Relaxed structures from a DFT study of these cases:
- Ga in place of one Ni atom in the top plane of the ferromagnetic Ni(111) surface
- Ga in place of one Ni atom 2.0 Å below the ferromagnetic Ni(111) surface
- Ga in place of one Ni atom 4.0 Å below the ferromagnetic Ni(111) surface

They can include metastable forms, forms that only their symmetry keeps from distorting, and reference structures, such as a clean host or a free molecule. Many lattices were held, and may come from another functional. Learned potentials proposed many of the starting structures, and made any amorphous part.

A slab (1 Ga and 53 Ni atoms, net moment 29.7 μB), relaxed in rev-vdW-DF2 with the first 18 atoms held:
54
Lattice="7.4071 0 0 -3.7035 6.4147 0 0 0 23.6" pbc="T T F"
Ni 0 1.425 5.5
Ni 2.469 1.425 5.5
Ni 4.938 1.425 5.5
Ni -1.234 3.564 5.5
Ni 1.234 3.564 5.5
Ni 3.703 3.564 5.5
Ni -2.469 5.702 5.5
Ni 0 5.702 5.5
Ni 2.469 5.702 5.5
Ni 1.234 0.713 7.516
Ni 3.704 0.713 7.516
Ni 6.172 0.713 7.516
Ni 0 2.851 7.516
Ni 2.469 2.851 7.516
Ni 4.938 2.851 7.516
Ni -1.234 4.989 7.516
Ni 1.234 4.989 7.516
Ni 3.704 4.989 7.516
Ni 0 0.001 9.53
Ni 2.469 0 9.53
Ni 4.937 0.002 9.53
Ni -1.235 2.138 9.534
Ni 1.234 2.137 9.53
Ni 3.704 2.137 9.53
Ni -2.467 4.276 9.53
Ni -0.002 4.276 9.53
Ni 2.469 4.276 9.529
Ni 2.469 1.427 11.545
Ni 1.236 3.565 11.539
Ni 3.702 3.565 11.539
Ni -2.47 5.702 11.546
Ni 0.001 5.702 11.545
Ni 2.469 5.7 11.539
Ni 0 1.426 11.552
Ni 4.938 1.426 11.551
Ni -1.234 3.564 11.552
Ni 1.235 0.713 13.562
Ni 3.703 0.713 13.562
Ni 6.172 0.717 13.564
Ni -0.003 2.85 13.564
Ni 4.941 2.849 13.564
Ni 2.469 2.854 13.556
Ni -1.235 4.99 13.562
Ni 1.237 4.988 13.556
Ni 3.701 4.988 13.556
Ni 2.468 4.277 15.55
Ni 2.469 0.001 15.557
Ni 1.246 2.136 15.557
Ni 3.692 2.136 15.557
Ni -2.473 4.288 15.557
Ni 0.003 4.289 15.557
Ni -3.696 6.407 15.556
Ni 1.226 6.407 15.557
Ga -1.235 2.139 15.771

A slab (1 Ga and 53 Ni atoms, net moment 29.7 μB), relaxed in rev-vdW-DF2 with the first 18 atoms held:
54
Lattice="7.4071 0 0 -3.7035 6.4147 0 0 0 23.6" pbc="T T F"
Ni 0 1.425 5.5
Ni 2.469 1.425 5.5
Ni 4.938 1.425 5.5
Ni -1.234 3.564 5.5
Ni 1.234 3.564 5.5
Ni 3.703 3.564 5.5
Ni -2.469 5.702 5.5
Ni 0 5.702 5.5
Ni 2.469 5.702 5.5
Ni 1.234 0.713 7.516
Ni 3.704 0.713 7.516
Ni 6.172 0.713 7.516
Ni 0 2.851 7.516
Ni 2.469 2.851 7.516
Ni 4.938 2.851 7.516
Ni -1.234 4.989 7.516
Ni 1.234 4.989 7.516
Ni 3.704 4.989 7.516
Ni 0 0 9.533
Ni 2.469 0.001 9.535
Ni 4.937 0 9.533
Ni -1.235 2.139 9.533
Ni 1.237 2.14 9.528
Ni 3.7 2.14 9.528
Ni 0 4.276 9.535
Ni 2.469 4.273 9.528
Ni 4.937 4.276 9.535
Ni 0.008 1.431 11.544
Ni 4.928 1.431 11.543
Ni 2.468 5.692 11.544
Ni 2.468 1.428 11.557
Ni -1.235 3.565 11.56
Ni 1.235 3.563 11.558
Ni 3.701 3.563 11.557
Ni -2.468 5.702 11.56
Ni -0.002 5.701 11.56
Ni 1.244 0.713 13.584
Ni 3.693 0.712 13.583
Ga 6.172 0.712 13.587
Ni 0.003 2.86 13.584
Ni 2.468 2.851 13.58
Ni 4.933 2.86 13.583
Ni -1.235 4.989 13.582
Ni 1.228 4.981 13.584
Ni 3.708 4.981 13.584
Ni -1.235 2.144 15.609
Ni 1.234 2.138 15.58
Ni 3.704 2.138 15.58
Ni -2.468 4.277 15.579
Ni -0.002 4.277 15.579
Ni 2.469 4.277 15.58
Ni -3.699 6.412 15.609
Ni -1.235 6.413 15.579
Ni 1.229 6.412 15.609

A slab (1 Ga and 53 Ni atoms, net moment 29.9 μB), relaxed in rev-vdW-DF2 with the first 18 atoms held:
54
Lattice="7.4071 0 0 -3.7035 6.4147 0 0 0 23.6" pbc="T T F"
Ni 0 1.425 5.5
Ni 2.469 1.425 5.5
Ni 4.938 1.425 5.5
Ni -1.234 3.564 5.5
Ni 1.234 3.564 5.5
Ni 3.703 3.564 5.5
Ni -2.469 5.702 5.5
Ni 0 5.702 5.5
Ni 2.469 5.702 5.5
Ni 1.234 0.713 7.516
Ni 3.704 0.713 7.516
Ni 6.172 0.713 7.516
Ni 0 2.851 7.516
Ni 2.469 2.851 7.516
Ni 4.938 2.851 7.516
Ni -1.234 4.989 7.516
Ni 1.234 4.989 7.516
Ni 3.704 4.989 7.516
Ni -1.226 2.143 9.523
Ni 1.234 2.14 9.536
Ni 3.695 2.143 9.523
Ni -2.469 4.279 9.539
Ni 0.001 4.276 9.536
Ni 2.467 4.276 9.536
Ni -3.702 6.414 9.539
Ni -1.236 6.414 9.539
Ni 1.234 6.405 9.523
Ni 0.012 1.425 11.565
Ni 2.456 1.425 11.565
Ga 4.938 1.425 11.567
Ni -1.229 3.575 11.565
Ni 1.234 3.564 11.56
Ni 3.697 3.575 11.565
Ni -2.469 5.702 11.568
Ni -0.007 5.691 11.565
Ni 2.475 5.691 11.565
Ni 1.234 0.71 13.593
Ni 3.694 0.708 13.609
Ni 6.18 0.708 13.61
Ni 0 2.852 13.586
Ni 2.467 2.852 13.585
Ni 4.937 2.861 13.609
Ni -1.238 4.991 13.593
Ni 1.234 4.988 13.586
Ni 3.706 4.991 13.593
Ni -1.234 2.14 15.593
Ni 1.234 2.138 15.583
Ni 3.702 2.139 15.593
Ni -2.469 4.285 15.604
Ni -0.001 4.277 15.583
Ni 2.469 4.277 15.583
Ni -3.697 6.411 15.604
Ni -1.242 6.411 15.604
Ni 1.234 6.414 15.593
